Relaxed structures from a DFT study of C on Si's site near the interface of SiO2 on the polar faces of 4H-SiC

They can include metastable forms and reference structures, such as a clean host or a free molecule. Learned potentials proposed many of the starting structures, and made any amorphous part.

A periodic cell (C92H8O63Si119, charge +2), relaxed in r2SCAN:
282
Lattice="11.0972 0 0 -0.4268 11.089 0 -0.8096 0.6209 25.9901" pbc="T T T"
C 4.06 4.634 0.497
C 4.931 1.634 0.639
C 3.172 7.625 0.613
C 7.963 1.041 0.721
C 1.887 2.384 0.749
C 0.968 5.296 0.708
C 6.161 6.862 0.69
C 8.28 9.026 0.693
C 2.319 10.561 0.746
C 10.852 0.111 0.752
C 10.013 3.048 0.773
C 7.031 3.887 0.767
C 9.188 6.06 0.794
C 0.187 8.289 0.791
C 5.304 9.816 0.772
Si 3.626 2.9 1.224
Si 2.756 5.858 1.159
Si 6.591 2.175 1.338
Si 5.736 5.131 1.283
Si 7.851 7.328 1.343
Si 4.877 8.086 1.319
Si 1.899 8.822 1.33
Si 7.031 10.323 1.257
Si 1.459 0.662 1.367
Si 0.6 3.575 1.375
Si 8.735 4.313 1.379
Si -0.224 6.594 1.429
Si 9.983 9.502 1.366
Si 4.032 11.045 1.35
Si 9.633 1.364 1.485
C 2.75 5.842 3.118
C 6.597 2.15 3.228
C 3.622 2.898 3.156
C 5.73 5.11 3.187
C 7.88 7.316 3.226
C 4.88 8.07 3.207
C 1.907 8.805 3.222
C 7.037 10.311 3.182
C 4.037 11.036 3.233
C 1.47 0.67 3.251
C 9.603 1.388 3.323
C 0.619 3.609 3.255
C 8.737 4.355 3.255
C -0.22 6.57 3.28
C 10.003 9.521 3.251
Si 3.186 1.18 3.847
Si 5.31 3.386 3.835
Si 2.341 4.125 3.812
Si 7.438 5.593 3.847
Si 4.45 6.34 3.813
Si 1.5 7.074 3.842
Si 6.592 8.573 3.825
Si 6.171 0.43 3.852
Si 0.21 1.895 3.913
Si 8.299 2.633 3.884
Si 10.444 4.843 3.885
Si 9.582 7.807 3.881
Si 3.609 9.308 3.854
Si 0.622 10.029 3.869
Si 8.727 10.753 3.889
C 6.173 0.418 5.75
C 5.317 3.379 5.742
C 2.344 4.123 5.729
C 7.445 5.596 5.742
C 4.456 6.342 5.722
C 1.494 7.074 5.743
C 6.593 8.566 5.728
C 3.187 1.173 5.755
C 0.202 1.898 5.793
C 8.299 2.634 5.771
C 10.444 4.851 5.768
C 9.588 7.809 5.766
C 3.611 9.304 5.752
C 0.625 10.033 5.766
C 8.727 10.758 5.775
Si 1.486 0.671 6.397
Si 9.581 1.398 6.387
Si 6.59 2.137 6.378
Si 3.616 2.892 6.381
Si 0.641 3.628 6.378
Si 8.73 4.363 6.373
Si 5.733 5.109 6.356
Si 2.765 5.84 6.37
Si -0.215 6.579 6.367
Si 7.868 7.327 6.353
Si 4.888 8.066 6.359
Si 1.911 8.8 6.377
Si 10.017 9.535 6.388
Si 7.018 10.28 6.386
Si 4.04 11.027 6.383
C 5.731 5.111 8.248
C 7.865 7.337 8.234
C 1.485 0.677 8.292
C 9.577 1.397 8.269
C 6.587 2.126 8.271
C 3.618 2.888 8.288
C 0.643 3.63 8.264
C 8.731 4.365 8.26
C 2.76 5.84 8.273
C -0.214 6.586 8.251
C 4.889 8.065 8.261
C 1.908 8.805 8.272
C 10.019 9.544 8.276
C 7.018 10.282 8.283
C 4.039 11.024 8.286
Si 6.996 3.857 8.849
Si 9.16 6.122 8.834
Si 7.876 0.913 8.925
Si 4.886 1.654 8.943
Si 1.914 2.408 8.925
Si 10.037 3.115 8.861
Si 4.038 4.61 8.917
Si 1.053 5.349 8.907
Si 6.168 6.831 8.88
Si 3.184 7.564 8.892
Si 0.202 8.306 8.892
Si 8.306 9.052 8.882
Si 5.312 9.787 8.911
Si 2.337 10.529 8.912
Si -0.657 11.276 8.905
C 10.04 3.111 10.735
C 6.987 3.843 10.71
C 9.149 6.142 10.7
C 1.912 2.423 10.838
C 4.043 4.617 10.833
C 1.045 5.349 10.823
C 6.169 6.834 10.788
C 3.167 7.563 10.796
C 0.197 8.306 10.789
C 8.319 9.057 10.774
C 5.315 9.781 10.825
C 2.336 10.531 10.807
C -0.657 11.292 10.804
C 7.879 0.902 10.862
C 4.885 1.651 10.882
Si 8.723 4.374 11.133
Si 1.486 0.69 11.414
Si 5.777 5.096 11.403
Si -0.257 6.574 11.393
Si 7.871 7.349 11.381
Si 4.887 8.058 11.427
Si 1.901 8.811 11.415
Si 10.032 9.563 11.384
Si 7.035 10.236 11.436
Si 9.59 1.434 11.459
Si 6.608 2.151 11.476
Si 3.607 2.908 11.511
Si 0.603 3.63 11.467
Si 2.761 5.845 11.455
Si 4.032 10.998 11.485
C 8.717 4.401 12.864
C 1.5 0.698 13.274
C 5.832 5.081 13.291
C -0.296 6.545 13.299
C 7.834 7.462 13.324
C 4.696 7.987 13.286
C 1.869 8.802 13.292
C 10.052 9.588 13.264
C 9.586 1.475 13.443
C 6.641 2.129 13.424
C 0.56 3.641 13.422
C 2.768 5.859 13.361
C 7.07 10.074 13.366
C 4.042 10.968 13.415
C 3.598 2.93 13.48
Si 8.35 2.908 13.917
Si 10.195 4.811 13.883
Si 7.622 5.493 13.878
Si 1.426 7.083 13.913
Si 9.665 7.867 13.863
Si 0.65 10.08 13.9
Si 6.189 0.353 14.027
Si 3.187 1.159 13.984
Si 0.245 1.89 14.015
Si 5.365 3.395 14
Si 4.563 6.279 13.95
C 7.172 8.669 13.953
Si 8.796 10.805 13.953
Si 2.248 4.193 14.069
Si 3.548 9.229 14.063
C 8.726 4.44 15.195
O 7.108 8.618 15.298
H 1.25 7.154 15.357
O 9.601 7.972 15.491
O 0.679 10.231 15.543
O 2.979 1.028 15.61
O 5.526 3.633 15.622
O 4.81 6.177 15.57
O 8.784 10.554 15.583
O 5.649 11.439 15.627
O 0.453 1.678 15.667
O 1.986 4.49 15.674
O 3.324 8.938 15.664
Si 8.555 9.04 16.122
Si 1.55 0.561 16.249
H 8.714 4.47 16.282
Si 5.189 4.924 16.553
Si 2.389 5.134 17.123
O 2.428 6.752 17.099
Si 3.076 8.243 17.136
Si 6.231 0.701 17.192
H 10.434 1.8 17.16
O 7.453 1.746 17.315
O 3.874 4.575 17.416
O 6.275 5.3 17.678
O 8.629 8.916 17.681
O 1.66 0.428 17.842
O 4.885 1.406 17.764
O 4.547 8.161 17.787
O 6.098 10.356 17.901
O 10.01 1.503 17.975
O 2.098 9.12 18.077
O 1.493 4.572 18.341
Si 8.598 2.137 18.396
O 8.717 3.761 18.499
O 8.931 6.465 18.691
Si 5.556 9.037 18.686
Si 8.347 7.952 18.963
Si 1.473 10.333 18.96
O 6.741 8.023 19.11
Si 4.559 2.193 19.155
O 3.001 2.598 19.271
Si 5.889 5.018 19.277
O 5.511 3.455 19.383
Si 8.707 5.054 19.483
O 0.042 10.017 19.624
Si 1.887 3.689 19.666
O 8.135 1.445 19.782
H 4.829 5.894 19.764
O 4.799 9.535 20
O 0.538 2.973 20.206
O 7.239 5.203 20.151
O 2.478 10.677 20.2
O 4.961 1.151 20.312
O 9.041 8.592 20.251
O 9.821 4.854 20.624
Si 4.032 10.76 20.701
Si 10.082 9.695 20.806
O 2.439 4.642 20.884
Si 8.658 1.163 21.282
Si -0.51 3.589 21.295
O 9.242 10.983 21.305
O 9.514 2.473 21.724
O 1.054 6.697 21.742
O -0.232 9.026 22.055
O 7.345 0.925 22.218
Si 1.65 5.247 22.173
O 4.51 10.658 22.244
O 0.407 4.218 22.497
Si 0.198 7.641 22.74
Si 5.619 11.518 23.074
O 9.966 6.8 23.189
O 2.525 5.518 23.51
O 5.223 1.569 23.839
O 1.141 7.925 24.034
O 8.829 4.464 24.094
O 4.11 3.703 24.217
O 9.764 2.031 24.309
O 5.085 5.988 24.307
O 3.942 8.183 24.26
O 6.69 8.238 24.274
O 2.396 10.121 24.327
O 8.712 10.372 24.325
O 6.158 10.648 24.314
O 0.001 11.233 24.323
O 2.616 1.591 24.36
Si 9.59 5.879 24.45
Si 3.68 5.179 24.594
Si 4.072 2.208 24.74
Si 2.444 8.563 24.747
Si 5.326 7.512 24.805
Si 7.32 9.667 24.825
Si 1.501 11.321 24.888
Si 9.635 11.624 24.872
Si 8.798 3.121 25.032
O 7.445 2.139 25.321
O -0.097 5.684 25.281
O 8.56 6.77 25.352
H 0.996 3.018 25.644
H 6.254 4.495 25.662
H -0.642 8.86 25.686
H 4.461 10.447 25.669

A periodic cell (C92H8O63Si119, charge +2), relaxed in r2SCAN:
282
Lattice="11.0972 0 0 -0.4268 11.089 0 -0.8096 0.6209 25.9901" pbc="T T T"
C 4.058 4.636 0.496
C 4.929 1.637 0.64
C 3.169 7.626 0.607
C 10.852 0.112 0.75
C 7.965 1.043 0.716
C 1.886 2.386 0.749
C 0.965 5.296 0.703
C 6.161 6.863 0.686
C 8.279 9.029 0.689
C 2.318 10.565 0.745
C 10.013 3.049 0.772
C 7.031 3.889 0.764
C 9.191 6.061 0.787
C 0.187 8.291 0.789
C 5.303 9.819 0.77
Si 3.624 2.904 1.225
Si 2.755 5.863 1.159
Si 6.589 2.177 1.336
Si 5.734 5.134 1.281
Si 7.849 7.333 1.341
Si 4.874 8.089 1.316
Si 1.9 8.826 1.329
Si 7.03 10.325 1.254
Si 4.03 11.048 1.35
Si 1.458 0.664 1.367
Si 0.599 3.577 1.376
Si 8.735 4.314 1.377
Si -0.224 6.601 1.43
Si 9.981 9.506 1.365
Si 9.634 1.366 1.485
C 2.751 5.844 3.117
C 6.6 2.151 3.225
C 3.622 2.9 3.157
C 5.731 5.111 3.185
C 7.882 7.318 3.222
C 4.881 8.072 3.204
C 1.909 8.807 3.221
C 10.006 9.523 3.249
C 7.04 10.313 3.179
C 4.038 11.037 3.232
C 1.472 0.671 3.252
C 9.606 1.39 3.323
C 0.621 3.611 3.255
C 8.739 4.358 3.252
C -0.217 6.572 3.278
Si 5.31 3.389 3.836
Si 2.342 4.13 3.817
Si 7.439 5.596 3.847
Si 4.45 6.344 3.816
Si 1.502 7.079 3.847
Si 6.592 8.576 3.826
Si 6.172 0.432 3.854
Si 3.186 1.183 3.85
Si 0.212 1.899 3.917
Si 8.3 2.635 3.885
Si 10.446 4.846 3.887
Si 9.584 7.811 3.883
Si 3.609 9.311 3.857
Si 0.624 10.032 3.874
Si 8.729 10.755 3.891
C 6.177 0.419 5.747
C 5.319 3.38 5.738
C 2.349 4.128 5.733
C 7.448 5.596 5.74
C 4.46 6.343 5.721
C 1.5 7.076 5.744
C 6.597 8.567 5.725
C 3.19 1.175 5.755
C 0.207 1.9 5.794
C 8.303 2.634 5.768
C 10.449 4.852 5.768
C 9.593 7.809 5.765
C 3.615 9.306 5.752
C 0.632 10.032 5.769
C 8.733 10.757 5.774
Si 1.491 0.67 6.405
Si 9.587 1.398 6.391
Si 6.594 2.136 6.38
Si 3.62 2.893 6.388
Si 0.646 3.63 6.387
Si 8.735 4.362 6.376
Si 5.738 5.108 6.359
Si 2.771 5.845 6.385
Si -0.208 6.579 6.376
Si 7.874 7.327 6.358
Si 4.893 8.066 6.365
Si 1.918 8.799 6.391
Si 10.023 9.534 6.397
Si 7.025 10.279 6.391
Si 4.045 11.027 6.388
C 5.734 5.113 8.242
C 7.87 7.338 8.232
C 1.488 0.678 8.294
C 9.582 1.398 8.267
C 6.59 2.128 8.265
C 3.621 2.892 8.289
C 0.65 3.636 8.269
C 8.737 4.365 8.256
C 2.768 5.85 8.286
C -0.204 6.588 8.254
C 4.896 8.068 8.258
C 1.92 8.802 8.283
C 10.024 9.543 8.279
C 7.023 10.284 8.28
C 4.042 11.027 8.284
Si 9.17 6.122 8.84
Si 7.882 0.914 8.932
Si 1.92 2.406 8.938
Si 10.046 3.112 8.87
Si 7.002 3.857 8.851
Si 4.044 4.612 8.93
Si 1.065 5.353 8.928
Si 6.174 6.832 8.886
Si 3.207 7.571 8.931
Si 0.213 8.306 8.912
Si 8.311 9.05 8.899
Si 5.319 9.785 8.918
Si 2.344 10.527 8.924
Si -0.652 11.271 8.918
Si 4.893 1.654 8.95
C 10.053 3.105 10.736
C 6.99 3.847 10.703
C 9.162 6.138 10.692
C 7.883 0.913 10.85
C 1.914 2.421 10.841
C 4.047 4.618 10.836
C 1.063 5.357 10.838
C 6.174 6.83 10.772
C 3.221 7.58 10.842
C 0.211 8.306 10.801
C 8.313 9.054 10.781
C 5.317 9.79 10.812
C 2.338 10.534 10.81
C -0.659 11.286 10.807
C 4.888 1.656 10.878
Si 8.727 4.377 11.131
Si 1.48 0.688 11.429
Si 5.777 5.102 11.411
Si -0.256 6.578 11.419
Si 7.867 7.331 11.396
Si 1.916 8.811 11.443
Si 10.025 9.555 11.411
Si 9.587 1.433 11.482
Si 6.61 2.162 11.483
Si 3.608 2.913 11.525
Si 0.607 3.638 11.486
Si 2.779 5.863 11.488
Si 4.941 8.076 11.488
Si 7.021 10.256 11.451
Si 4.032 11.004 11.495
C 8.734 4.377 12.856
C 1.49 0.686 13.28
C 5.832 5.074 13.288
C -0.302 6.558 13.314
C 7.799 7.407 13.293
C 1.933 8.802 13.312
C 10.045 9.568 13.278
C 7.004 10.106 13.338
C 9.572 1.445 13.45
C 6.636 2.144 13.416
C 0.57 3.641 13.43
C 2.821 5.899 13.39
C 5.13 8.106 13.434
C 4.035 10.981 13.41
C 3.596 2.93 13.479
Si 7.619 5.5 13.84
Si 9.558 7.846 13.849
Si 8.35 2.905 13.919
Si 10.192 4.82 13.889
Si 1.424 7.098 13.928
C 6.697 8.544 13.863
Si 0.649 10.053 13.913
Si 8.712 10.744 13.941
Si 6.184 0.362 14.004
Si 3.175 1.156 13.987
Si 0.227 1.878 14.022
Si 5.36 3.406 14.003
Si 4.631 6.343 13.968
Si 2.262 4.22 14.077
Si 3.64 9.218 14.072
C 8.712 4.444 15.181
O 6.851 8.543 15.292
H 1.24 7.174 15.37
O 9.441 7.927 15.472
O 2.966 1.036 15.61
O 5.522 3.631 15.626
O 4.826 6.172 15.587
O 0.684 10.221 15.553
O 8.645 10.479 15.561
O 5.623 11.454 15.611
O 0.435 1.665 15.671
O 1.983 4.493 15.68
O 3.357 8.927 15.669
Si 8.304 8.952 16.034
Si 1.541 0.556 16.249
H 8.695 4.482 16.268
Si 5.191 4.919 16.564
Si 2.387 5.139 17.128
O 2.416 6.755 17.102
Si 3.08 8.239 17.138
Si 6.203 0.687 17.181
H 10.408 1.771 17.153
O 7.431 1.727 17.317
O 3.869 4.575 17.422
O 8.436 8.851 17.605
O 6.269 5.286 17.699
O 1.657 0.44 17.843
O 4.864 1.406 17.757
O 4.533 8.125 17.816
O 6.038 10.346 17.911
O 9.992 1.496 17.979
O 2.11 9.135 18.073
O 1.489 4.577 18.348
Si 8.576 2.125 18.391
O 8.694 3.748 18.505
O 8.885 6.45 18.691
Si 5.526 9.022 18.71
Si 8.284 7.938 18.929
Si 1.469 10.34 18.951
Si 4.545 2.186 19.149
O 6.69 8.01 19.197
O 2.987 2.591 19.274
Si 5.872 5.008 19.294
O 5.493 3.445 19.395
Si 8.678 5.044 19.484
O 0.035 10.024 19.605
Si 1.878 3.685 19.664
O 8.115 1.44 19.783
H 4.809 5.88 19.782
O 4.754 9.524 20.017
O 0.527 2.972 20.206
O 7.219 5.179 20.175
O 9.033 8.604 20.178
O 2.45 10.689 20.212
O 4.949 1.144 20.309
O 9.801 4.849 20.623
Si 4.006 10.762 20.703
Si 10.062 9.691 20.765
O 2.432 4.63 20.892
Si 8.648 1.156 21.274
Si -0.526 3.585 21.288
O 9.226 10.971 21.297
O 9.508 2.462 21.727
O 1.05 6.693 21.739
O -0.26 9.015 22.023
O 7.34 0.922 22.224
Si 1.637 5.24 22.17
O 4.487 10.67 22.252
O 0.388 4.219 22.498
Si 0.188 7.646 22.719
Si 5.609 11.518 23.068
O 9.961 6.803 23.184
O 2.509 5.514 23.515
O 5.228 1.569 23.854
O 1.131 7.942 24.017
O 8.824 4.467 24.097
O 4.11 3.706 24.22
O 9.771 2.036 24.312
O 5.079 5.988 24.306
O 3.938 8.184 24.257
O 6.692 8.234 24.276
O 2.402 10.127 24.331
O 8.709 10.375 24.325
O 6.149 10.641 24.31
O 0.001 11.229 24.324
O 2.612 1.597 24.363
Si 9.589 5.881 24.44
Si 3.672 5.181 24.587
Si 4.07 2.21 24.739
Si 2.438 8.565 24.734
Si 5.322 7.513 24.798
Si 7.316 9.669 24.817
Si 1.501 11.324 24.885
Si 9.635 11.624 24.866
Si 8.8 3.122 25.029
O 7.449 2.135 25.321
O -0.1 5.693 25.282
O 8.566 6.774 25.352
H 0.994 3.02 25.644
H 6.252 4.496 25.659
H -0.642 8.862 25.683
H 4.462 10.45 25.667

A periodic cell (C92H8O63Si119, charge +2), relaxed in r2SCAN:
282
Lattice="11.0972 0 0 -0.4268 11.089 0 -0.8096 0.6209 25.9901" pbc="T T T"
C 4.056 4.64 0.506
C 3.164 7.628 0.62
C 7.958 1.044 0.738
C 4.928 1.641 0.651
C 0.968 5.306 0.728
C 6.154 6.867 0.698
C 8.272 9.031 0.701
C 10.847 0.116 0.762
C 1.883 2.387 0.762
C 10.01 3.055 0.787
C 7.03 3.894 0.779
C 9.181 6.071 0.815
C 0.179 8.293 0.804
C 5.3 9.82 0.784
C 2.314 10.565 0.758
Si 3.623 2.905 1.23
Si 2.75 5.858 1.164
Si 6.593 2.18 1.343
Si 5.735 5.134 1.287
Si 7.85 7.325 1.345
Si 4.872 8.088 1.323
Si 1.892 8.822 1.334
Si 7.031 10.325 1.265
Si 1.455 0.666 1.373
Si 0.601 3.584 1.38
Si 8.736 4.321 1.387
Si -0.228 6.589 1.433
Si 9.979 9.504 1.37
Si 4.03 11.048 1.355
Si 9.631 1.369 1.492
C 2.749 5.847 3.133
C 6.595 2.157 3.24
C 3.618 2.905 3.168
C 5.728 5.115 3.199
C 7.875 7.321 3.237
C 4.877 8.074 3.218
C 1.904 8.808 3.232
C 7.033 10.316 3.197
C 4.034 11.041 3.242
C 1.466 0.674 3.261
C 9.6 1.394 3.336
C 0.616 3.614 3.268
C 8.735 4.36 3.27
C -0.223 6.575 3.294
C 9.998 9.525 3.262
Si 3.183 1.183 3.846
Si 5.31 3.391 3.837
Si 2.337 4.13 3.819
Si 4.448 6.343 3.818
Si 1.494 7.076 3.847
Si 6.592 8.573 3.829
Si 6.171 0.435 3.854
Si 0.208 1.901 3.917
Si 8.298 2.638 3.89
Si 10.443 4.848 3.892
Si 7.437 5.597 3.852
Si 9.581 7.808 3.882
Si 3.606 9.311 3.854
Si 0.619 10.03 3.869
Si 8.727 10.758 3.894
C 2.338 4.129 5.747
C 4.457 6.342 5.737
C 6.596 8.567 5.743
C 6.173 0.427 5.761
C 3.185 1.178 5.758
C 0.2 1.903 5.805
C 8.299 2.639 5.787
C 5.314 3.384 5.751
C 10.441 4.854 5.787
C 7.444 5.598 5.76
C 1.489 7.077 5.759
C 9.587 7.811 5.777
C 3.609 9.308 5.758
C 0.626 10.034 5.773
C 8.729 10.766 5.788
Si 1.485 0.673 6.391
Si 9.582 1.407 6.394
Si 6.588 2.148 6.383
Si 3.613 2.896 6.375
Si 0.634 3.631 6.39
Si 8.728 4.367 6.381
Si 5.734 5.108 6.362
Si 2.762 5.849 6.376
Si -0.222 6.582 6.378
Si 7.872 7.328 6.361
Si 4.886 8.071 6.354
Si 1.91 8.803 6.38
Si 10.017 9.538 6.385
Si 7.018 10.285 6.381
Si 4.037 11.033 6.376
C 1.486 0.675 8.291
C 9.582 1.41 8.293
C 6.589 2.143 8.294
C 3.616 2.89 8.287
C 0.634 3.632 8.296
C 8.733 4.365 8.287
C 5.737 5.105 8.273
C 2.76 5.85 8.287
C -0.223 6.584 8.282
C 7.875 7.331 8.262
C 4.888 8.072 8.257
C 1.912 8.802 8.284
C 10.022 9.543 8.28
C 7.018 10.287 8.281
C 4.038 11.031 8.284
Si 7.875 0.916 8.917
Si 4.885 1.658 8.934
Si 1.917 2.401 8.915
Si 10.024 3.13 8.897
Si 7.018 3.866 8.881
Si 4.027 4.611 8.902
Si 1.058 5.356 8.915
Si 9.159 6.101 8.87
Si 6.16 6.842 8.862
Si 3.197 7.576 8.911
Si 0.206 8.308 8.898
Si 8.307 9.061 8.871
Si 5.31 9.793 8.898
Si 2.338 10.529 8.905
Si -0.652 11.272 8.896
C 7.88 0.912 10.847
C 1.923 2.407 10.827
C 10.029 3.123 10.823
C 7.022 3.86 10.793
C 4.019 4.612 10.822
C 1.059 5.355 10.838
C 9.148 6.1 10.789
C 6.159 6.842 10.76
C 3.211 7.582 10.835
C 0.208 8.301 10.803
C 8.315 9.074 10.77
C 5.31 9.796 10.803
C 2.337 10.531 10.802
C -0.648 11.275 10.794
C 4.886 1.659 10.881
Si 8.74 4.355 11.316
Si 5.73 5.109 11.33
Si 7.856 7.368 11.313
Si 1.489 0.676 11.406
Si 9.598 1.391 11.437
Si 0.646 3.621 11.441
Si -0.236 6.58 11.408
Si 1.918 8.812 11.424
Si 10.034 9.549 11.387
Si 7.008 10.26 11.425
Si 6.605 2.14 11.463
Si 3.608 2.904 11.505
Si 2.77 5.871 11.463
Si 4.921 8.09 11.46
Si 4.026 11.001 11.476
C 8.645 4.482 13.239
C 5.718 5.108 13.235
C 1.493 0.682 13.264
C -0.287 6.568 13.332
C 7.75 7.51 13.256
C 1.927 8.816 13.302
C 10.044 9.548 13.266
C 6.981 10.123 13.323
C 9.601 1.384 13.388
C 6.621 2.124 13.42
C 0.628 3.608 13.364
C 2.793 5.914 13.381
C 5.099 8.136 13.416
C 4.02 10.99 13.403
C 3.61 2.934 13.489
Si 7.359 5.754 13.481
Si 9.555 7.848 13.841
C 6.654 8.599 13.836
Si 8.346 2.64 13.895
Si 10.432 4.823 13.855
Si 1.443 7.13 13.933
Si 0.651 10.053 13.901
Si 8.71 10.7 13.909
Si 6.156 0.337 14
Si 3.173 1.152 13.982
Si 0.247 1.855 13.996
Si 5.366 3.41 13.992
Si 4.557 6.394 13.95
Si 2.292 4.221 14.061
Si 3.623 9.237 14.061
C 9.055 4.068 14.866
O 6.821 8.565 15.268
H 1.243 7.202 15.374
O 9.376 7.882 15.455
O 0.668 10.222 15.541
O 8.648 10.465 15.533
O 2.956 1.033 15.604
O 0.432 1.669 15.646
O 5.637 3.7 15.588
O 1.929 4.513 15.649
H 8.476 4.616 15.614
O 4.814 6.192 15.555
O 5.621 11.447 15.605
O 3.348 8.927 15.658
Si 8.273 8.952 16.025
Si 1.531 0.553 16.243
Si 5.192 4.95 16.541
Si 2.376 5.133 17.107
O 2.432 6.749 17.088
Si 3.077 8.246 17.136
Si 6.205 0.687 17.177
H 10.432 1.824 17.168
O 7.445 1.718 17.288
O 3.858 4.533 17.334
O 8.423 8.855 17.59
O 4.868 1.423 17.728
O 6.249 5.338 17.68
O 1.645 0.438 17.834
O 4.533 8.134 17.806
O 6.036 10.348 17.907
O 9.996 1.509 17.968
O 2.099 9.137 18.062
O 1.496 4.572 18.331
Si 8.577 2.14 18.375
O 8.683 3.77 18.425
O 8.885 6.458 18.653
Si 5.521 9.026 18.714
Si 8.283 7.942 18.922
Si 1.465 10.344 18.954
Si 4.551 2.193 19.13
O 6.688 8.009 19.183
O 2.998 2.607 19.259
O 5.504 3.457 19.34
Si 5.879 5.021 19.282
Si 8.692 5.044 19.442
O 0.036 10.025 19.609
Si 1.883 3.692 19.665
O 8.113 1.476 19.771
H 4.808 5.878 19.776
O 4.749 9.527 20.015
O 7.236 5.181 20.142
O 0.539 2.964 20.193
O 9.037 8.606 20.16
O 2.459 10.707 20.194
O 4.966 1.148 20.276
O 9.818 4.832 20.567
Si 4.013 10.776 20.705
Si 10.059 9.691 20.773
O 2.429 4.651 20.877
Si 8.64 1.168 21.27
Si -0.516 3.584 21.277
O 9.209 10.975 21.267
O 9.514 2.466 21.712
O 1.042 6.703 21.739
O -0.275 9.011 22.027
O 7.329 0.936 22.207
Si 1.639 5.255 22.172
O 4.49 10.693 22.245
O 0.394 4.224 22.476
Si 0.179 7.644 22.739
Si 5.611 11.535 23.082
O 9.959 6.795 23.197
O 2.515 5.521 23.508
O 5.223 1.587 23.849
O 1.129 7.945 24.023
O 8.829 4.468 24.104
O 4.093 3.709 24.223
O 9.765 2.04 24.315
O 5.074 5.993 24.312
O 3.93 8.185 24.265
O 6.676 8.249 24.279
O 2.392 10.127 24.337
O 8.703 10.383 24.331
O 6.153 10.655 24.31
O -0.004 11.237 24.333
O 2.614 1.593 24.37
Si 9.588 5.884 24.472
Si 3.668 5.186 24.602
Si 4.066 2.216 24.754
Si 5.316 7.518 24.815
Si 2.433 8.568 24.753
Si 7.313 9.674 24.833
Si 1.495 11.326 24.901
Si 9.629 11.632 24.883
Si 8.797 3.127 25.045
O 7.449 2.14 25.332
O -0.094 5.674 25.288
O 8.551 6.774 25.358
H 0.992 3.022 25.656
H 6.254 4.504 25.674
H -0.652 8.864 25.698
H 4.459 10.452 25.681
